Relaxed structures from a DFT study of the gas-phase ligand exchange ZrF4 + SiH3N(CH3)2 → Zr(N(CH3)2)F3 + SiH3F

They can include metastable forms and fragments. Learned potentials proposed many of the starting structures.

A free molecule (2 C, 3 F, 6 H, 1 N and 1 Zr atoms, singlet), relaxed in ωB97X-D3(BJ):
13
pbc="F F F"
Zr 1.058 1 1.091
C -0.408 -1.6 0.06
H 0.088 -2.049 0.935
H -0.075 -2.151 -0.84
H -1.497 -1.755 0.169
N -0.082 -0.191 -0.034
C -0.691 0.497 -1.163
H -1.795 0.465 -1.115
H -0.4 1.566 -1.171
H -0.367 0.067 -2.128
F 2.443 1.724 -0.028
F -0.027 2.47 1.686
F 1.753 -0.042 2.539

The reactants' complex (2 C, 4 F, 9 H, 1 N, 1 Si and 1 Zr atoms, singlet), relaxed in ωB97X-D3(BJ):
18
pbc="F F F"
Zr 0.808 -0.369 -1.891
F 2.442 0.122 -1.009
F -0.316 1.099 -2.421
F 0 -2.063 -1.431
F 1.497 -0.862 -3.613
C -1.645 0.203 0.13
H -1.908 1.023 -0.553
H -2.02 -0.742 -0.288
H -2.137 0.38 1.103
N -0.173 0.134 0.276
C 0.362 1.438 0.727
H -0.13 1.769 1.657
H 1.443 1.358 0.902
H 0.188 2.197 -0.052
Si 0.304 -1.179 1.387
H -0.659 -2.29 1.256
H 0.258 -0.629 2.768
H 1.685 -1.588 1.054
